Relaxed point defects in FeCo2B (Pnma)

Each is one defect in a periodic cell, named by the atoms that it adds and removes. Nearby atoms may have rearranged, and its site needn't be the most stable one. Unless it was free, the lattice is the bulk crystal's, which may come from another functional.

One interstitial Se atom (B16Co32Fe16Se, net moment 86.5 μB), relaxed in r2SCAN with the lattice free:
65
Lattice="0.0974 0.0181 8.8816 5.3781 6.4671 -4.3702 -10.7893 0.0442 8.7671" pbc="T T T"
Co 4.367 6.08 -2.793
Fe 2.431 4.935 -1.516
B 3.337 4.782 0.423
Fe -0.1 1.593 0.543
Co 1.771 3.561 0.737
Co 1.769 6.088 0.772
Co -0.986 3.59 1.577
Co -0.768 6.07 1.646
Co 4.366 6.073 1.617
B 0.693 4.763 1.943
B -0.651 1.591 2.609
Fe -2.844 4.988 2.757
Co 0.891 2.828 2.896
Fe 2.617 4.723 2.936
Co -1.737 0.332 3.789
Co -1.754 2.928 3.754
Fe -0.083 4.838 3.926
B -3.278 1.625 4.072
B -2.047 4.893 4.794
Fe -5.193 1.584 4.983
Fe 0.088 1.595 4.984
Co 1.589 3.554 5.068
B 3.343 4.684 5.066
Co -3.605 6.096 5.127
Co -3.604 3.605 5.156
Co 1.788 6.103 5.212
Co -6.041 3.577 5.973
Co -1.009 3.603 5.986
Fe -2.552 1.618 6.098
Co -0.931 6.156 6.098
B -4.718 4.958 6.337
B 0.592 4.865 6.353
B -5.828 1.616 7
B -0.64 1.626 7.003
Co 0.882 2.95 7.278
Fe -2.772 4.961 7.294
Co -4.29 0.333 7.373
Co -4.283 2.909 7.403
Co -6.881 2.988 8.117
Co -6.792 0.319 8.208
Co -1.716 0.307 8.215
Co -1.709 2.929 8.225
Se -8.654 1.591 8.445
Fe -5.439 4.869 8.377
Fe -0.043 4.868 8.423
B -3.219 1.615 8.561
B -2.032 5.001 9.368
Fe -5.148 1.65 9.51
Co -3.728 6.157 9.485
Co -3.57 3.628 9.604
Co -6.323 3.563 10.476
Fe -2.501 1.62 10.573
B -4.783 4.888 10.735
Fe -7.934 1.622 10.789
B -5.905 1.68 11.528
Co -9.909 0.382 11.664
Co -4.366 0.386 11.798
Co -4.322 2.955 11.805
Co -6.941 0.366 12.737
Co -7.014 2.885 12.792
Fe -5.462 4.868 12.801
B -8.666 1.59 12.897
Fe -7.714 1.428 14.869
B -7.824 3.365 15.152
Co -9.954 0.325 16.046
